Relaxed structures: Cmcm Pd3Te2(010) on P63/mmc Hf3Al3C5(0001)

3 cells of Pd3Te2(010) on 10 of Hf3Al3C5(0001), with [10-1] along [5-4-10]; the film is strained by +3.7% and −1.1% in the plane and −1.4% along its normal. The learned potential PET-MAD placed the film on the substrate, for up to three pairs of terminations. DFT then relaxed up to 6 Å on each side of the interface, with the rest of the substrate held and the rest of the film rigid, and the same atoms of each slab alone.

The interface (30 Al, 50 C, 30 Hf, 36 Pd and 24 Te atoms), relaxed in r2SCAN+rVV10:
170
Lattice="-1.6561 8.6055 0 -9.9368 -5.737 0 0 0 38.4" pbc="T T F"
Al -8.283 -2.871 6.868
Al -4.971 -2.871 6.868
Al -9.94 -0.002 6.868
Al -6.627 -0.002 6.868
Al -3.315 -0.002 6.868
Al -0.003 -0.002 6.868
Al -8.283 2.866 6.868
Al -4.971 2.866 6.868
Al -1.659 2.866 6.868
Al -3.315 5.735 6.868
C -9.939 -1.915 7.088
C -6.627 -1.915 7.088
C -8.283 0.953 7.088
C -4.971 0.953 7.088
C -1.659 0.953 7.088
C -9.939 3.822 7.088
C -6.627 3.822 7.088
C -3.315 3.822 7.088
C -4.971 6.69 7.088
C -1.659 6.69 7.088
Al -8.279 -4.78 9.047
Al -9.935 -1.911 9.047
Al -6.623 -1.911 9.047
Al -3.311 -1.911 9.047
Al -8.279 0.957 9.047
Al -4.967 0.957 9.047
Al -1.655 0.957 9.047
Al -6.623 3.826 9.047
Al -3.311 3.826 9.047
Al -1.655 6.694 9.047
C -8.28 -2.868 9.958
C -4.968 -2.868 9.958
C -9.936 0.001 9.958
C -6.624 0.001 9.958
C -3.312 0.001 9.958
C 0 0.001 9.958
C -8.28 2.869 9.958
C -4.968 2.869 9.958
C -1.656 2.869 9.958
C -3.312 5.738 9.958
Hf -9.937 -3.825 11.34
Hf -6.625 -3.826 11.34
Hf -8.281 -0.957 11.34
Hf -4.969 -0.957 11.34
Hf -1.657 -0.957 11.34
Hf -9.937 1.912 11.34
Hf -6.625 1.911 11.34
Hf -3.313 1.912 11.34
Hf -4.969 4.78 11.34
Hf -1.657 4.78 11.34
C -8.281 -4.781 12.636
C -9.937 -1.912 12.636
C -6.625 -1.912 12.636
C -3.312 -1.912 12.636
C -8.281 0.956 12.636
C -4.968 0.956 12.636
C -1.656 0.956 12.636
C -6.625 3.825 12.636
C -3.312 3.825 12.636
C -1.656 6.693 12.636
Hf -8.276 -2.865 13.96
Hf -9.936 0.008 13.958
Hf -6.622 0.005 13.965
Hf -3.305 0.003 13.969
Hf 0.001 -0.001 13.975
Hf -8.281 2.872 13.975
Hf -4.964 2.873 13.962
Hf -1.654 2.869 13.965
Hf -6.62 5.738 13.973
Hf -3.311 5.737 13.971
C -9.936 -3.829 15.335
C -8.276 -0.952 15.325
C -4.961 -0.957 15.342
C -1.656 -0.956 15.346
C -9.934 1.919 15.335
C -6.621 1.913 15.336
C -3.313 1.906 15.334
C -8.277 4.781 15.342
C -4.967 4.787 15.338
C -1.656 4.783 15.319
Hf -8.296 -4.769 16.583
Hf -9.94 -1.899 16.551
Hf -6.635 -1.899 16.593
Hf -8.281 0.943 16.597
Hf -4.963 0.966 16.571
Hf -1.657 0.957 16.619
Hf -6.608 3.816 16.592
Hf -3.296 3.813 16.597
Hf -4.969 6.691 16.599
Hf -1.656 6.675 16.599
C -8.262 -2.853 18.02
C -9.942 0.005 17.989
C -4.963 2.865 18.01
C -1.678 2.867 18.041
C -9.936 -5.715 18.092
C -6.668 -0.004 18.113
C -3.304 0.003 18.097
C -8.26 2.865 18.092
C -6.599 5.747 18.076
C -3.264 5.722 18.093
Al -6.653 -3.791 18.814
Al -9.914 1.857 18.828
Al -9.929 -3.66 18.891
Al -8.372 -0.986 18.899
Al -4.984 -0.855 18.881
Al -6.554 1.884 18.909
Al -3.336 1.901 18.892
Al -4.884 4.733 18.867
Al -1.596 4.734 18.911
Al -3.349 7.615 18.892
Pd -9.839 -5.625 20.357
Pd -4.934 -2.828 20.36
Pd -8.27 2.982 20.48
Pd -9.934 -1.829 20.85
Pd -4.811 1.923 20.944
Pd -3.979 4.635 21.201
Te -5.58 -0.525 21.715
Te -9.447 0.636 21.652
Te -3.433 7.219 21.701
Te -2.326 2.659 21.814
Te -8.438 -3.88 21.874
Te -6.341 3.775 22.123
Pd -7.979 -1.349 23.006
Pd -7.201 1.399 22.982
Pd -11.073 2.32 23.044
Pd -1.815 5.184 22.954
Pd -3.356 0.392 23.055
Pd -5.723 6.218 23.072
Pd -8.64 -3.848 24.546
Pd -2.564 2.84 24.539
Pd -6.572 3.802 24.692
Te -10.027 -1.46 24.939
Te -6.185 -2.365 25.024
Te -1.255 0.441 25.027
Te -5.059 1.421 25.028
Te -9.049 2.328 25.003
Te -3.927 5.235 25.017
Pd -1.523 6.625 25.443
Pd -3.723 -0.988 25.488
Pd -7.563 0.004 25.457
Pd -8.29 -2.445 27.062
Pd -2.995 1.451 27.062
Pd -6.86 2.407 27.062
Pd -10.724 3.364 27.062
Pd -2.217 4.248 27.062
Pd -6.082 5.204 27.062
Te -3.711 -0.977 28.093
Te -7.575 -0.021 28.093
Te -1.503 6.672 28.093
Te -0.674 2.37 28.203
Te -4.538 3.326 28.203
Te -8.402 4.282 28.203
Pd -6.03 -1.943 29.266
Pd -9.895 -0.987 29.266
Pd -1.397 -0.014 29.262
Pd -5.261 0.942 29.262
Pd -9.125 1.899 29.262
Pd -3.822 5.706 29.266
Pd -0.68 2.367 30.82
Pd -4.544 3.323 30.82
Pd -8.409 4.279 30.82
Te -8.092 -1.907 31.318
Te -3.182 0.914 31.31
Te -7.046 1.87 31.31
Te -10.91 2.827 31.31
Te -2.02 4.787 31.318
Te -5.884 5.743 31.318
Pd -5.64 -0.5 31.538
Pd -9.505 0.456 31.538
Pd -3.432 7.149 31.538

The strained slab of Cmcm Pd3Te2(010) alone (36 Pd and 24 Te atoms), relaxed in r2SCAN+rVV10:
60
Lattice="-1.6561 8.6055 0 -9.9368 -5.737 0 0 0 24" pbc="T T F"
Pd -6.373 -2.94 6.837
Pd -10.238 -1.984 6.838
Pd -1.023 0.984 6.835
Pd -4.886 1.94 6.834
Pd -8.75 2.896 6.834
Pd -4.165 4.709 6.836
Te -5.632 -0.499 7.328
Te -9.496 0.457 7.327
Te -3.424 7.15 7.327
Te -8.666 -3.847 7.584
Te -2.594 2.846 7.585
Te -6.458 3.802 7.585
Pd -4.114 -2.341 8.653
Pd -7.979 -1.384 8.653
Pd -3.285 0.384 8.654
Pd -7.15 1.341 8.653
Pd -11.014 2.297 8.653
Pd -1.906 5.309 8.653
Pd -8.666 -3.847 10.229
Pd -2.593 2.845 10.23
Pd -6.458 3.802 10.229
Te -6.199 -2.4 10.637
Te -10.064 -1.444 10.637
Te -1.197 0.442 10.638
Te -5.062 1.399 10.638
Te -8.926 2.356 10.637
Te -3.991 5.249 10.637
Pd -3.698 -0.979 11.104
Pd -7.562 -0.022 11.104
Pd -1.489 6.671 11.104
Pd -8.281 -2.448 12.698
Pd -2.987 1.448 12.698
Pd -6.851 2.404 12.698
Pd -10.715 3.36 12.698
Pd -2.209 4.245 12.698
Pd -6.073 5.201 12.698
Te -3.703 -0.981 13.729
Te -7.567 -0.024 13.729
Te -1.494 6.669 13.729
Te -0.665 2.366 13.839
Te -4.53 3.323 13.839
Te -8.394 4.279 13.839
Pd -6.022 -1.947 14.902
Pd -9.886 -0.991 14.902
Pd -1.388 -0.017 14.898
Pd -5.253 0.939 14.898
Pd -9.117 1.895 14.898
Pd -3.814 5.703 14.902
Pd -0.672 2.364 16.456
Pd -4.536 3.32 16.456
Pd -8.4 4.276 16.456
Te -3.173 0.911 16.947
Te -7.038 1.867 16.947
Te -10.902 2.823 16.947
Te -8.084 -1.91 16.954
Te -2.011 4.783 16.954
Te -5.876 5.739 16.954
Pd -5.632 -0.503 17.174
Pd -9.496 0.453 17.174
Pd -3.424 7.146 17.174

The interface (30 Al, 50 C, 30 Hf, 36 Pd and 24 Te atoms), relaxed in r2SCAN+rVV10:
170
Lattice="-1.6561 8.6055 0 -9.9368 -5.737 0 0 0 38.4" pbc="T T F"
Al -8.283 -2.871 6.856
Al -4.971 -2.871 6.856
Al -9.94 -0.002 6.856
Al -6.627 -0.002 6.856
Al -3.315 -0.002 6.856
Al -0.003 -0.002 6.856
Al -8.283 2.866 6.856
Al -4.971 2.866 6.856
Al -1.659 2.866 6.856
Al -3.315 5.735 6.856
C -9.939 -1.915 7.077
C -6.627 -1.915 7.077
C -8.283 0.953 7.077
C -4.971 0.953 7.077
C -1.659 0.953 7.077
C -9.939 3.822 7.077
C -6.627 3.822 7.077
C -3.315 3.822 7.077
C -4.971 6.69 7.077
C -1.659 6.69 7.077
Al -8.279 -4.78 9.036
Al -9.935 -1.911 9.036
Al -6.623 -1.911 9.036
Al -3.311 -1.911 9.036
Al -8.279 0.957 9.036
Al -4.967 0.957 9.036
Al -1.655 0.957 9.036
Al -6.623 3.826 9.036
Al -3.311 3.826 9.036
Al -1.655 6.694 9.036
C -8.28 -2.868 9.946
C -4.968 -2.868 9.946
C -9.936 0.001 9.946
C -6.624 0.001 9.946
C -3.312 0.001 9.946
C 0 0.001 9.946
C -8.28 2.869 9.946
C -4.968 2.869 9.946
C -1.656 2.869 9.946
C -3.312 5.738 9.946
Hf -9.937 -3.825 11.328
Hf -6.625 -3.826 11.328
Hf -8.281 -0.957 11.328
Hf -4.969 -0.957 11.328
Hf -1.657 -0.957 11.328
Hf -9.937 1.912 11.328
Hf -6.625 1.911 11.328
Hf -3.313 1.912 11.328
Hf -4.969 4.78 11.328
Hf -1.657 4.78 11.328
C -8.281 -4.781 12.625
C -9.937 -1.912 12.625
C -6.625 -1.912 12.625
C -3.312 -1.912 12.625
C -8.281 0.956 12.625
C -4.968 0.956 12.625
C -1.656 0.956 12.625
C -6.625 3.825 12.625
C -3.312 3.825 12.625
C -1.656 6.693 12.625
Hf -8.28 -2.865 13.961
Hf -4.964 -2.865 13.96
Hf -9.934 -0.001 13.957
Hf -6.619 0.002 13.958
Hf -3.308 0.004 13.964
Hf 0 0.005 13.96
Hf -8.281 2.871 13.961
Hf -4.963 2.871 13.963
Hf -1.654 2.869 13.966
Hf -3.312 5.737 13.963
C -9.934 -3.824 15.322
C -8.281 -0.953 15.316
C -4.962 -0.956 15.316
C -1.655 -0.954 15.322
C -9.935 1.916 15.318
C -6.622 1.914 15.317
C -3.307 1.916 15.322
C -8.28 4.778 15.317
C -4.967 4.78 15.32
C -1.658 4.78 15.323
Hf -8.293 -4.766 16.594
Hf -9.933 -1.916 16.605
Hf -6.62 -1.904 16.59
Hf -3.31 -1.9 16.595
Hf -8.272 0.945 16.581
Hf -4.956 0.956 16.602
Hf -1.656 0.967 16.62
Hf -6.624 3.826 16.573
Hf -3.304 3.813 16.604
Hf -1.648 6.697 16.568
C -8.29 -2.86 18.034
C -9.934 0.006 18.015
C -6.614 -0.011 18.008
C -3.307 0.016 18.045
C -11.582 2.872 18.027
C -4.97 2.866 18.04
C -6.628 5.734 18.023
C -8.266 2.876 18.101
C -1.65 2.864 18.069
C -3.319 5.734 18.068
Al -6.624 -3.799 18.843
Al -9.942 1.904 18.813
Al -6.607 1.896 18.842
Al -4.995 4.769 18.811
Al -9.915 -3.842 18.944
Al -4.951 -0.965 18.875
Al -8.28 -0.936 18.87
Al -1.626 -0.939 18.865
Al -1.631 4.8 18.864
Al -3.321 1.947 18.955
Pd -2.475 6.245 20.928
Pd -4.666 -1.318 21.279
Pd -8.445 -0.478 21.268
Te -7.066 -2.841 21.354
Te -2.171 0.077 21.397
Te -6.037 1.042 21.352
Te -9.957 1.976 21.434
Te -0.987 3.902 21.427
Te -5.032 4.767 21.441
Pd -9.635 -4.191 21.465
Pd -3.526 2.406 21.5
Pd -7.397 3.379 21.898
Pd -2.846 4.851 23.399
Pd -2.168 7.673 23.42
Pd -5.147 -2.807 23.595
Pd -8.228 1.025 23.608
Pd -9.043 -1.835 23.656
Pd -4.322 0.056 23.701
Te -9.717 -4.27 24.491
Te -3.603 2.486 24.498
Te -6.682 -0.887 24.648
Te -7.505 3.406 24.606
Te -4.437 6.719 24.637
Te -10.568 0.082 24.669
Pd -7.42 -3.314 25.683
Pd -2.085 0.562 25.674
Pd -5.932 1.537 25.692
Pd -9.829 2.506 25.688
Pd -1.31 3.356 25.688
Pd -5.2 4.311 25.687
Pd -6.68 -0.899 27.284
Pd -10.544 0.057 27.284
Pd -4.472 6.75 27.284
Te -9.16 -2.312 27.733
Te -4.19 0.516 27.734
Te -8.055 1.472 27.734
Te -3.088 4.381 27.733
Te -6.952 5.337 27.733
Te -1.982 8.165 27.734
Pd -1.709 1.968 28.147
Pd -5.573 2.924 28.147
Pd -9.438 3.881 28.147
Pd -7.102 -2.253 29.714
Pd -2.395 -0.497 29.717
Pd -6.26 0.459 29.717
Pd -10.124 1.415 29.717
Pd -1.03 4.44 29.714
Pd -4.894 5.396 29.714
Te -1.703 1.97 30.799
Te -5.568 2.927 30.799
Te -9.432 3.883 30.799
Te -4.748 -1.371 31.072
Te -8.612 -0.415 31.072
Te -2.54 6.279 31.072
Pd -9.351 -2.855 31.549
Pd -3.279 3.838 31.549
Pd -7.143 4.795 31.549
Pd -0.129 0.106 31.556
Pd -3.993 1.062 31.556
Pd -7.857 2.018 31.556

The strained slab of Cmcm Pd3Te2(010) alone (36 Pd and 24 Te atoms), relaxed in r2SCAN+rVV10:
60
Lattice="-1.6561 8.6055 0 -9.9368 -5.737 0 0 0 24" pbc="T T F"
Te -7.401 -2.545 6.83
Te -2.68 -0.049 6.755
Te -6.546 0.904 6.751
Te -10.41 1.862 6.754
Te -1.324 4.142 6.829
Te -5.192 5.104 6.824
Pd -5.075 -1.28 6.946
Pd -8.94 -0.324 6.946
Pd -2.868 6.367 6.937
Pd -1.649 1.903 8.271
Pd -5.543 2.871 8.261
Pd -9.401 3.823 8.27
Pd -8.803 -1.968 9.14
Pd -4.08 0.146 9.115
Pd -7.944 1.105 9.114
Pd -2.717 4.737 9.139
Pd -6.58 5.69 9.145
Pd -1.88 7.795 9.108
Te -9.614 -4.233 10.149
Te -3.544 2.471 10.131
Te -7.406 3.425 10.14
Te -6.497 -0.922 10.225
Te -10.355 0.039 10.226
Te -4.284 6.732 10.229
Pd -7.289 -3.296 11.304
Pd -1.979 0.538 11.273
Pd -5.832 1.485 11.269
Pd -9.694 2.444 11.275
Pd -1.213 3.396 11.3
Pd -5.077 4.352 11.306
Pd -6.673 -0.89 12.882
Pd -10.537 0.066 12.882
Pd -4.465 6.76 12.882
Te -9.153 -2.304 13.33
Te -4.183 0.525 13.331
Te -8.047 1.481 13.331
Te -3.08 4.39 13.33
Te -6.945 5.346 13.33
Te -1.975 8.174 13.331
Pd -1.702 1.977 13.744
Pd -5.566 2.933 13.744
Pd -9.43 3.89 13.744
Pd -7.095 -2.244 15.312
Pd -2.388 -0.488 15.315
Pd -6.253 0.468 15.315
Pd -10.117 1.425 15.315
Pd -1.022 4.449 15.312
Pd -4.887 5.405 15.312
Te -1.696 1.98 16.396
Te -5.561 2.936 16.396
Te -9.425 3.892 16.396
Te -4.741 -1.362 16.67
Te -8.605 -0.406 16.67
Te -2.533 6.288 16.67
Pd -9.344 -2.846 17.146
Pd -3.272 3.848 17.146
Pd -7.136 4.804 17.146
Pd -0.121 0.115 17.153
Pd -3.986 1.071 17.153
Pd -7.85 2.027 17.153

The interface (30 Al, 50 C, 30 Hf, 36 Pd and 24 Te atoms), relaxed in r2SCAN+rVV10:
170
Lattice="-1.6561 8.6055 0 -9.9368 -5.737 0 0 0 40.32" pbc="T T F"
Al -8.283 -2.871 7.203
Al -4.971 -2.871 7.203
Al -9.94 -0.002 7.203
Al -6.627 -0.002 7.203
Al -3.315 -0.002 7.203
Al -0.003 -0.002 7.203
Al -8.283 2.866 7.203
Al -4.971 2.866 7.203
Al -1.659 2.866 7.203
Al -3.315 5.735 7.203
C -9.939 -1.915 7.423
C -6.627 -1.915 7.423
C -8.283 0.953 7.423
C -4.971 0.953 7.423
C -1.659 0.953 7.423
C -9.939 3.822 7.423
C -6.627 3.822 7.423
C -3.315 3.822 7.423
C -4.971 6.69 7.423
C -1.659 6.69 7.423
Al -8.279 -4.78 9.383
Al -9.935 -1.911 9.383
Al -6.623 -1.911 9.383
Al -3.311 -1.911 9.383
Al -8.279 0.957 9.383
Al -4.967 0.957 9.383
Al -1.655 0.957 9.383
Al -6.623 3.826 9.383
Al -3.311 3.826 9.383
Al -1.655 6.694 9.383
C -8.28 -2.868 10.293
C -4.968 -2.868 10.293
C -9.936 0.001 10.293
C -6.624 0.001 10.293
C -3.312 0.001 10.293
C 0 0.001 10.293
C -8.28 2.869 10.293
C -4.968 2.869 10.293
C -1.656 2.869 10.293
C -3.312 5.738 10.293
Hf -9.937 -3.825 11.675
Hf -6.625 -3.826 11.675
Hf -8.281 -0.957 11.675
Hf -4.969 -0.957 11.675
Hf -1.657 -0.957 11.675
Hf -9.937 1.912 11.675
Hf -6.625 1.911 11.675
Hf -3.313 1.912 11.675
Hf -4.969 4.78 11.675
Hf -1.657 4.78 11.675
C -8.281 -4.781 12.971
C -9.937 -1.912 12.971
C -6.625 -1.912 12.971
C -3.312 -1.912 12.971
C -8.281 0.956 12.971
C -4.968 0.956 12.971
C -1.656 0.956 12.971
C -6.625 3.825 12.971
C -3.312 3.825 12.971
C -1.656 6.693 12.971
Hf -8.278 -2.868 14.304
Hf -9.934 0.001 14.312
Hf -6.618 -0.001 14.296
Hf -3.31 0.001 14.304
Hf -11.587 2.869 14.302
Hf -8.276 2.869 14.299
Hf -4.965 2.87 14.31
Hf -1.656 2.87 14.304
Hf -6.617 5.74 14.295
Hf -3.308 5.736 14.313
C -9.931 -3.821 15.671
C -8.286 -0.96 15.662
C -4.958 -0.955 15.654
C -9.94 1.904 15.675
C -6.617 1.912 15.661
C -3.308 1.919 15.675
C -8.273 4.776 15.658
C -4.954 4.778 15.68
C -1.656 4.782 15.692
C -3.302 7.642 15.677
Hf -9.936 -1.923 16.923
Hf -6.604 -1.921 16.911
Hf -8.256 0.95 16.916
Hf -4.97 0.945 16.926
Hf -1.653 0.954 16.922
Hf -9.922 3.817 16.934
Hf -6.625 3.831 16.914
Hf -4.969 6.689 16.939
Hf -1.666 6.7 16.942
Hf -3.317 3.821 16.959
C -4.97 -2.848 18.314
C -6.615 0.007 18.317
C -8.268 2.858 18.347
C -8.243 -2.88 18.424
C -3.313 -0.005 18.378
C -11.584 2.873 18.373
C -4.963 2.879 18.447
C -1.645 2.858 18.38
C -9.915 -0.021 18.469
C -3.318 5.74 18.492
Al -9.937 1.92 19.147
Al -9.928 -3.823 19.198
Al -8.196 -1 19.192
Al -4.963 -0.934 19.154
Al -6.644 1.945 19.197
Al -3.261 1.875 19.211
Al -8.226 4.786 19.235
Al -1.645 -0.886 19.252
Al -1.642 4.697 19.252
Al -5.11 4.822 19.329
Pd -9.821 -0.236 20.833
Pd -3.3 5.717 20.8
Pd -4.819 2.859 20.886
Pd -5.236 -1.929 21.317
Te -1.838 0.999 21.424
Pd -7.35 4.056 21.396
Te -6.399 0.439 21.474
Pd -9.457 -3.346 21.552
Te -9.661 2.858 21.586
Pd -1.499 3.999 22.733
Pd -5.158 5.014 22.868
Pd -7.27 -2.716 23.304
Te -9.042 -0.637 23.396
Te -2.702 6.277 23.389
Te -3.812 2.747 23.523
Te -4.699 -1.266 23.864
Pd -2.376 0.307 24.035
Te -7.315 3.474 24.009
Te -9.563 -4.266 24.134
Pd -6.162 1.019 24.088
Pd -10.2 1.861 24.059
Pd -10.752 -0.525 25.453
Pd -1.521 2.569 25.59
Pd -5.224 3.788 25.594
Pd -4.467 6.468 25.559
Pd -6.71 -1.286 25.716
Pd -7.483 -4.047 25.82
Te -2.171 0.2 26.723
Te -6.036 1.157 26.723
Te -9.9 2.113 26.723
Te -9.074 -2.19 26.891
Te -3.001 4.503 26.891
Te -6.865 5.459 26.891
Pd -9.808 -4.612 27.874
Pd -4.472 -0.725 27.872
Pd -8.336 0.231 27.872
Pd -3.735 2.081 27.874
Pd -7.6 3.037 27.874
Pd -2.264 6.924 27.872
Pd -9.091 -2.183 29.448
Pd -3.018 4.51 29.448
Pd -6.883 5.466 29.448
Te -6.556 -0.663 30.105
Te -10.42 0.293 30.105
Te -1.692 2.022 30.105
Te -5.556 2.978 30.105
Te -9.421 3.934 30.105
Te -4.348 6.986 30.105
Pd -4.126 0.679 30.345
Pd -7.99 1.635 30.345
Pd -1.918 8.328 30.345
Pd -9.498 -3.507 31.808
Pd -4.816 -1.817 31.815
Pd -8.68 -0.861 31.815
Pd -3.426 3.186 31.808
Pd -7.29 4.143 31.808
Pd -2.608 5.833 31.815
Te -7.157 -2.667 33.109
Te -1.085 4.027 33.109
Te -4.949 4.983 33.109

The strained slab of Cmcm Pd3Te2(010) alone (36 Pd and 24 Te atoms), relaxed in r2SCAN+rVV10:
60
Lattice="-1.6561 8.6055 0 -9.9368 -5.737 0 0 0 25.92" pbc="T T F"
Te -4.027 0.834 6.697
Te -7.89 1.794 6.697
Te -1.818 8.483 6.698
Pd -2.497 -0.986 7.938
Pd -6.364 -0.034 7.93
Pd -10.225 0.923 7.933
Pd -1.692 1.719 7.917
Pd -5.557 2.672 7.92
Pd -9.424 3.629 7.922
Pd -7.031 -2.516 9.408
Pd -0.958 4.175 9.409
Pd -4.823 5.134 9.409
Te -9.461 -3.848 9.662
Te -4.629 -1.181 9.663
Te -8.49 -0.224 9.667
Te -3.387 2.848 9.657
Te -7.249 3.805 9.659
Te -2.418 6.468 9.666
Pd -2.022 0.366 10.315
Pd -5.931 1.317 10.312
Pd -9.782 2.274 10.315
Pd -7.598 -3.876 11.934
Pd -6.866 -1.096 11.944
Pd -10.729 -0.139 11.942
Pd -1.526 2.818 11.936
Pd -5.387 3.774 11.936
Pd -4.658 6.556 11.942
Te -2.249 0.383 12.881
Te -6.114 1.339 12.881
Te -9.978 2.295 12.881
Te -5.287 -2.964 13.049
Te -9.152 -2.008 13.049
Te -3.079 4.685 13.049
Pd -9.886 -4.43 14.032
Pd -4.55 -0.543 14.03
Pd -8.414 0.413 14.03
Pd -3.813 2.263 14.032
Pd -7.678 3.22 14.032
Pd -2.342 7.106 14.03
Pd -5.304 -2.957 15.606
Pd -9.169 -2.001 15.606
Pd -3.096 4.692 15.606
Te -7.842 -4.489 16.262
Te -2.77 -1.437 16.263
Te -6.634 -0.481 16.263
Te -10.498 0.475 16.263
Te -1.77 2.204 16.262
Te -5.634 3.16 16.262
Pd -0.34 -0.095 16.503
Pd -4.204 0.861 16.503
Pd -8.068 1.817 16.503
Pd -9.576 -3.325 17.966
Pd -4.894 -1.635 17.973
Pd -8.758 -0.678 17.973
Pd -3.503 3.369 17.966
Pd -7.368 4.325 17.966
Pd -2.686 6.015 17.973
Te -7.235 -2.484 19.267
Te -1.163 4.209 19.267
Te -5.027 5.165 19.267
